Relaxed structures: Fm-3m TaC(100) on P-4m2 Ga2AsP(100) [zincblende (110)]

9 cells of TaC(100) on 4 of Ga2AsP(100), with [013] along [011]; the film is strained by +1.8% and −4.2% in the plane and +0.5% along its normal. The learned potential PET-MAD placed the film on the substrate, for up to three pairs of terminations. DFT then relaxed up to 6 Å on each side of the interface, with the rest of the substrate held and the rest of the film rigid, and the same atoms of each slab alone.

The interface (24 As, 54 C, 48 Ga, 24 P and 54 Ta atoms), relaxed in r2SCAN+rVV10:
204
Lattice="3.9122 5.5611 0 -11.7367 5.5611 0 0 0 50.4" pbc="T T F"
As 0 0.17 7.439
As -7.824 5.731 7.439
As -3.912 5.731 7.439
As 0 5.731 7.439
Ga -5.869 4.547 8.174
Ga -1.957 4.547 8.174
Ga 1.956 4.547 8.174
Ga -5.869 10.108 8.174
Ga 0.007 1.435 9.561
Ga -7.818 6.996 9.561
Ga -3.906 6.996 9.561
Ga 0.007 6.996 9.561
P -5.863 2.784 9.708
P -1.951 2.784 9.708
P -9.775 8.345 9.708
P -5.863 8.345 9.708
As 0.004 0.038 11.6
As -7.821 5.599 11.6
As -3.908 5.599 11.6
As 0.004 5.599 11.6
Ga -5.864 4.15 11.658
Ga -1.952 4.15 11.658
Ga 1.96 4.15 11.658
Ga -5.864 9.711 11.658
Ga 0 1.439 13.586
P -5.868 2.781 13.586
P -1.956 2.781 13.586
P 1.956 2.781 13.586
Ga -7.825 7 13.586
Ga -3.912 7 13.586
Ga 0 7 13.586
P -5.868 8.342 13.586
As 0 0 15.542
Ga -5.868 4.122 15.542
Ga -1.956 4.122 15.542
Ga 1.956 4.122 15.542
As -7.825 5.561 15.542
As -3.912 5.561 15.542
As 0 5.561 15.542
Ga -5.868 9.683 15.542
Ga 0 1.439 17.498
P -5.868 2.781 17.498
P -1.956 2.781 17.498
P 1.956 2.781 17.498
Ga -7.825 7 17.498
Ga -3.912 7 17.498
Ga 0 7 17.498
P -5.868 8.342 17.498
As 0 0 19.454
Ga -5.868 4.122 19.454
Ga -1.956 4.122 19.454
Ga 1.956 4.122 19.454
As -7.825 5.561 19.454
As -3.912 5.561 19.454
As 0 5.561 19.454
Ga -5.868 9.683 19.454
Ga 0 1.439 21.41
P -5.868 2.781 21.41
P -1.956 2.781 21.41
P 1.956 2.781 21.41
Ga -7.825 7 21.41
Ga -3.912 7 21.41
Ga 0 7 21.41
P -5.868 8.342 21.41
As 0 0 23.366
Ga -5.868 4.122 23.366
Ga -1.956 4.122 23.366
Ga 1.956 4.122 23.366
As -7.825 5.561 23.366
As -3.912 5.561 23.366
As 0 5.561 23.366
Ga -5.868 9.683 23.366
Ga -0.021 1.413 25.325
P -1.994 2.739 25.306
P -5.891 2.818 25.335
Ga -7.792 7.01 25.318
Ga -3.911 7.009 25.343
Ga -0.062 6.998 25.342
P -9.789 8.297 25.271
P -5.847 8.364 25.316
Ga -2.067 4.086 27.241
Ga 1.871 4.09 27.172
Ga -5.891 4.197 27.281
As -0.082 5.466 27.25
As -7.81 5.694 27.332
Ga -5.742 9.708 27.274
As -7.817 11.002 27.251
As -3.937 5.589 27.351
Ga -0.058 1.672 28.801
P -2.087 2.671 29.149
P -5.781 2.77 29.137
Ga -0.082 6.852 29.226
P 1.784 3.019 29.253
Ga -3.848 7.149 29.257
Ga -7.872 7.159 29.329
P -5.804 8.49 29.252
C -0.207 6.295 31.39
C -3.299 6.919 31.539
C 2.859 5.692 31.649
Ta -2.352 1.994 31.748
C -3.697 3.87 31.713
Ta 1.183 4.365 31.75
C -6.758 4.489 31.697
C -9.784 5.105 31.747
Ta -5.518 2.724 31.757
C -0.614 3.227 31.774
Ta -1.923 5.05 31.835
Ta -4.659 8.849 31.822
Ta 0.701 1.342 31.908
Ta -5.022 5.723 31.892
Ta -8.028 6.306 31.893
C -6.305 7.535 31.856
C -9.308 8.15 31.857
Ta -7.579 9.402 31.92
C -2.388 2.002 33.93
C 1.094 4.467 33.941
C -1.961 5.1 33.92
C 0.657 1.363 33.994
C -5.428 2.603 33.95
Ta -0.657 3.251 33.998
Ta -3.699 3.803 33.973
Ta -6.74 4.447 34.038
C -4.98 5.691 33.968
Ta 2.793 5.736 33.999
C -8.04 6.327 34.041
Ta -0.184 6.315 33.968
Ta -3.253 6.975 33.99
C -4.56 8.78 33.988
C -7.608 9.419 34.001
Ta -9.735 5.05 34.063
Ta -6.288 7.535 34.055
Ta -9.361 8.196 34.057
Ta -1.94 5.067 36.147
Ta 0.637 1.394 36.202
Ta -2.39 1.996 36.169
Ta -5.429 2.617 36.167
C -0.646 3.227 36.249
C -3.69 3.855 36.237
Ta 1.089 4.466 36.189
Ta -5.002 5.708 36.191
C 2.825 5.701 36.245
Ta -8.037 6.319 36.234
C -0.219 6.323 36.211
C -3.251 6.933 36.219
Ta -4.564 8.806 36.203
Ta -7.594 9.4 36.202
C -6.728 4.466 36.263
C -9.786 5.095 36.272
C -6.297 7.557 36.278
C -9.34 8.17 36.276
C 0.655 1.377 38.469
C -2.388 1.995 38.469
C -5.431 2.613 38.469
Ta -0.649 3.231 38.469
Ta -3.692 3.849 38.469
Ta -6.735 4.466 38.469
C 1.09 4.466 38.469
Ta -9.777 5.084 38.469
C -1.953 5.084 38.469
C -4.996 5.702 38.469
Ta 2.829 5.702 38.469
C -8.039 6.32 38.469
Ta -0.214 6.32 38.469
Ta -3.257 6.938 38.469
Ta -6.3 7.556 38.469
Ta -9.343 8.174 38.469
C -4.561 8.792 38.469
C -7.604 9.41 38.469
Ta 0.654 1.378 40.646
Ta -2.389 1.996 40.646
Ta -5.432 2.614 40.646
Ta 1.088 4.467 40.646
Ta -1.955 5.085 40.646
Ta -4.997 5.703 40.646
Ta -8.04 6.321 40.646
Ta -4.563 8.793 40.646
Ta -7.606 9.411 40.646
C -0.651 3.231 40.728
C -3.694 3.849 40.728
C -6.737 4.467 40.728
C -9.78 5.085 40.728
C 2.827 5.703 40.728
C -0.216 6.321 40.728
C -3.259 6.939 40.728
C -6.302 7.556 40.728
C -9.345 8.174 40.728
Ta -0.648 3.235 42.792
Ta -3.691 3.853 42.792
Ta -6.734 4.471 42.792
Ta -9.777 5.089 42.792
Ta 2.829 5.707 42.792
Ta -0.214 6.324 42.792
Ta -3.257 6.942 42.792
Ta -6.3 7.56 42.792
Ta -9.342 8.178 42.792
C 0.656 1.381 43.03
C -2.387 1.999 43.03
C -5.43 2.617 43.03
C 1.09 4.471 43.03
C -1.953 5.089 43.03
C -4.995 5.707 43.03
C -8.038 6.324 43.03
C -4.561 8.796 43.03
C -7.604 9.414 43.03

The strained slab of Fm-3m TaC(100) alone (54 C and 54 Ta atoms), relaxed in r2SCAN+rVV10:
108
Lattice="3.9122 5.5611 0 -11.7367 5.5611 0 0 0 25.6" pbc="T T F"
C -0.701 3.212 7.122
C -3.744 3.83 7.122
C -6.787 4.448 7.122
C -9.83 5.066 7.122
C 2.776 5.683 7.122
C -0.267 6.301 7.122
C -3.31 6.919 7.122
C -6.353 7.537 7.122
C -9.395 8.155 7.122
Ta 0.603 1.358 7.344
Ta -2.44 1.976 7.344
Ta 1.037 4.447 7.344
Ta -2.006 5.065 7.344
Ta -5.048 5.683 7.344
Ta -8.091 6.301 7.344
Ta -1.571 8.155 7.344
Ta -4.614 8.773 7.344
Ta -7.657 9.391 7.344
C 0.603 1.358 9.419
C -2.44 1.976 9.419
C 1.037 4.447 9.419
C -2.006 5.065 9.419
C -5.048 5.683 9.419
C -8.091 6.301 9.419
C -1.571 8.155 9.419
C -4.614 8.773 9.419
C -7.657 9.391 9.419
Ta -0.702 3.212 9.486
Ta -3.744 3.83 9.486
Ta -6.787 4.447 9.485
Ta -9.83 5.065 9.486
Ta 2.776 5.683 9.485
Ta -0.267 6.301 9.486
Ta -3.31 6.919 9.485
Ta -6.353 7.537 9.485
Ta -9.396 8.155 9.485
Ta 0.602 1.361 11.639
Ta -2.441 1.979 11.639
Ta 1.036 4.45 11.639
Ta -2.006 5.068 11.639
Ta -5.049 5.686 11.639
Ta -8.092 6.304 11.639
Ta -1.572 8.158 11.639
Ta -4.615 8.775 11.639
Ta -7.657 9.393 11.639
C -0.702 3.215 11.706
C -3.745 3.832 11.706
C -6.788 4.45 11.706
C -9.831 5.068 11.706
C 2.775 5.686 11.706
C -0.268 6.304 11.706
C -3.311 6.922 11.706
C -6.353 7.54 11.706
C -9.396 8.158 11.706
C 0.603 1.358 13.918
C -2.44 1.976 13.918
Ta -0.701 3.212 13.918
Ta -3.744 3.83 13.918
Ta -6.787 4.448 13.918
C 1.038 4.448 13.918
Ta -9.83 5.066 13.918
C -2.005 5.066 13.918
C -5.048 5.683 13.918
Ta 2.776 5.683 13.918
C -8.091 6.301 13.918
Ta -0.267 6.301 13.918
Ta -3.309 6.919 13.918
Ta -6.352 7.537 13.918
Ta -9.395 8.155 13.918
C -1.571 8.155 13.918
C -4.613 8.773 13.918
C -7.656 9.391 13.918
Ta 0.601 1.359 16.094
Ta -2.442 1.977 16.094
Ta 1.036 4.449 16.094
Ta -2.007 5.066 16.094
Ta -5.05 5.684 16.094
Ta -8.093 6.302 16.094
Ta -1.572 8.156 16.094
Ta -4.615 8.774 16.094
Ta -7.658 9.392 16.094
C -0.703 3.212 16.176
C -3.746 3.83 16.176
C -6.789 4.448 16.176
C -9.832 5.066 16.176
C 2.774 5.684 16.176
C -0.269 6.302 16.176
C -3.312 6.92 16.176
C -6.354 7.538 16.176
C -9.397 8.155 16.176
Ta -0.701 3.216 18.24
Ta -3.744 3.834 18.24
Ta -6.787 4.452 18.24
Ta -9.829 5.07 18.24
Ta 2.777 5.688 18.24
Ta -0.266 6.306 18.24
Ta -3.309 6.923 18.24
Ta -6.352 7.541 18.24
Ta -9.395 8.159 18.24
C 0.603 1.362 18.478
C -2.44 1.98 18.478
C -5.483 2.598 18.478
C 1.038 4.452 18.478
C -2.005 5.07 18.478
C -5.048 5.688 18.478
C -8.091 6.306 18.478
C -4.613 8.777 18.478
C -7.656 9.395 18.478

The interface (24 As, 54 C, 48 Ga, 24 P and 54 Ta atoms), relaxed in r2SCAN+rVV10:
204
Lattice="3.9122 5.5611 0 -11.7367 5.5611 0 0 0 50.4" pbc="T T F"
P -5.868 2.947 7.448
P -1.956 2.947 7.448
P 1.956 2.947 7.448
P -5.868 8.508 7.448
Ga -0.001 1.808 7.99
Ga -7.826 7.369 7.99
Ga -3.914 7.369 7.99
Ga -0.001 7.369 7.99
Ga -5.863 4.116 9.516
Ga -1.951 4.116 9.516
Ga 1.962 4.116 9.516
Ga -5.863 9.678 9.516
As -7.82 5.553 9.56
As -3.907 5.553 9.56
As 0.005 5.553 9.56
As -7.82 11.114 9.56
Ga 0.002 1.444 11.531
P -5.867 2.796 11.517
P -1.955 2.796 11.517
P 1.958 2.796 11.517
Ga -7.823 7.005 11.531
Ga -3.91 7.005 11.531
Ga 0.002 7.005 11.531
P -5.867 8.357 11.517
As 0 0 13.478
Ga -5.868 4.122 13.478
Ga -1.956 4.122 13.478
Ga 1.956 4.122 13.478
As -7.825 5.561 13.478
As -3.912 5.561 13.478
As 0 5.561 13.478
Ga -5.868 9.683 13.478
Ga 0 1.439 15.434
P -5.868 2.781 15.434
P -1.956 2.781 15.434
P 1.956 2.781 15.434
Ga -7.825 7 15.434
Ga -3.912 7 15.434
Ga 0 7 15.434
P -5.868 8.342 15.434
As 0 0 17.39
Ga -5.868 4.122 17.39
Ga -1.956 4.122 17.39
Ga 1.956 4.122 17.39
As -7.825 5.561 17.39
As -3.912 5.561 17.39
As 0 5.561 17.39
Ga -5.868 9.683 17.39
Ga 0 1.439 19.346
P -5.868 2.781 19.346
P -1.956 2.781 19.346
P 1.956 2.781 19.346
Ga -7.825 7 19.346
Ga -3.912 7 19.346
Ga 0 7 19.346
P -5.868 8.342 19.346
As 0 0 21.302
Ga -5.868 4.122 21.302
Ga -1.956 4.122 21.302
Ga 1.956 4.122 21.302
As -7.825 5.561 21.302
As -3.912 5.561 21.302
As 0 5.561 21.302
Ga -5.868 9.683 21.302
Ga 0 1.439 23.258
P -5.868 2.781 23.258
P -1.956 2.781 23.258
P 1.956 2.781 23.258
Ga -7.825 7 23.258
Ga -3.912 7 23.258
Ga 0 7 23.258
P -5.868 8.342 23.258
As -0.024 0.036 25.248
Ga -5.883 4.118 25.187
Ga -1.929 4.131 25.207
Ga 1.943 4.15 25.202
As -7.858 5.54 25.217
As -3.914 5.532 25.186
As 0.004 5.597 25.236
Ga -5.922 9.685 25.233
Ga -3.987 6.973 27.118
P -1.964 8.262 27.106
Ga -0.032 1.497 27.214
P 1.914 2.81 27.182
P -1.947 2.889 27.195
Ga -7.915 7.003 27.154
Ga 0.091 7.036 27.213
P -5.927 8.275 27.159
Ga -5.923 4.448 28.604
Ga 1.942 4.334 28.997
As -11.666 5.554 29.126
As -7.941 5.559 29.149
Ga -5.92 9.564 29.148
As -0.042 5.723 29.233
As -4.018 5.759 29.215
Ga -2.017 4.134 29.258
C -6.015 8.966 31.338
C 2.644 4.038 31.617
C -0.824 1.595 31.746
C -2.95 8.364 31.68
C -3.848 2.21 31.789
Ta -8.168 4.654 31.806
Ta -11.318 5.382 31.815
C -6.426 5.885 31.805
C -9.503 6.538 31.756
Ta -4.638 7.046 31.784
Ta -7.738 7.729 31.845
Ta 0.92 2.836 31.917
Ta -2.092 3.407 31.889
Ta -5.111 4.014 31.934
C -0.37 4.641 31.881
C -3.377 5.26 31.87
Ta 1.297 5.94 31.874
Ta -1.641 6.506 31.932
C -7.763 7.765 33.949
C 0.95 2.803 33.996
C -5.151 4.036 34.017
Ta 2.688 4.067 34.025
C -8.192 4.668 33.962
Ta -6.462 5.922 34.027
C 1.37 5.89 34.016
Ta -9.506 6.486 34.009
C -1.672 6.523 34.024
C -4.714 7.138 33.969
Ta -3.002 8.386 34.027
Ta -5.996 8.981 34.016
C -7.321 10.836 33.991
Ta -0.808 1.561 34.07
Ta -3.813 2.175 34.084
C -2.11 3.434 34.064
Ta -0.361 4.637 34.081
Ta -3.43 5.308 34.078
Ta 0.931 2.814 36.227
Ta -5.162 4.055 36.226
Ta -8.194 4.666 36.197
Ta 1.366 5.914 36.228
Ta -1.672 6.517 36.229
Ta -4.713 7.127 36.217
Ta -7.751 7.741 36.186
C -6.024 8.992 36.241
Ta -7.326 10.853 36.201
C -0.802 1.578 36.295
C -3.853 2.2 36.3
Ta -2.108 3.43 36.261
C 2.678 4.043 36.258
C -0.368 4.667 36.306
C -3.408 5.275 36.304
C -6.453 5.896 36.279
C -9.494 6.521 36.271
C -2.982 8.372 36.275
Ta -0.804 1.574 38.5
Ta -3.847 2.192 38.5
C 0.935 2.81 38.5
C -2.108 3.428 38.5
C -5.151 4.045 38.5
Ta 2.673 4.045 38.5
C -8.194 4.663 38.5
Ta -0.369 4.663 38.5
Ta -3.412 5.281 38.5
Ta -6.455 5.899 38.5
C 1.369 5.899 38.5
Ta -9.498 6.517 38.5
C -1.673 6.517 38.5
C -4.716 7.135 38.5
C -7.759 7.753 38.5
Ta -2.978 8.371 38.5
Ta -6.02 8.989 38.5
C -7.324 10.842 38.5
Ta 0.933 2.811 40.676
Ta -2.11 3.429 40.676
Ta -5.153 4.047 40.676
Ta -8.196 4.664 40.676
Ta 1.368 5.9 40.676
Ta -1.675 6.518 40.676
Ta -4.718 7.136 40.676
Ta -7.761 7.754 40.676
Ta -7.326 10.844 40.676
C -0.806 1.574 40.758
C -3.849 2.192 40.758
C 2.671 4.046 40.758
C -0.371 4.664 40.758
C -3.414 5.282 40.758
C -6.457 5.9 40.758
C -9.5 6.518 40.758
C -2.98 8.371 40.758
C -6.022 8.989 40.758
Ta -0.804 1.578 42.822
Ta -3.847 2.196 42.822
Ta 2.674 4.05 42.822
Ta -0.369 4.668 42.822
Ta -3.412 5.286 42.822
Ta -6.455 5.904 42.822
Ta -9.498 6.521 42.822
Ta -2.977 8.375 42.822
Ta -6.02 8.993 42.822
C 0.935 2.814 43.06
C -2.108 3.432 43.06
C -5.151 4.05 43.06
C -8.194 4.668 43.06
C 1.37 5.904 43.06
C -1.673 6.522 43.06
C -4.716 7.139 43.06
C -7.759 7.757 43.06
C -7.324 10.847 43.06
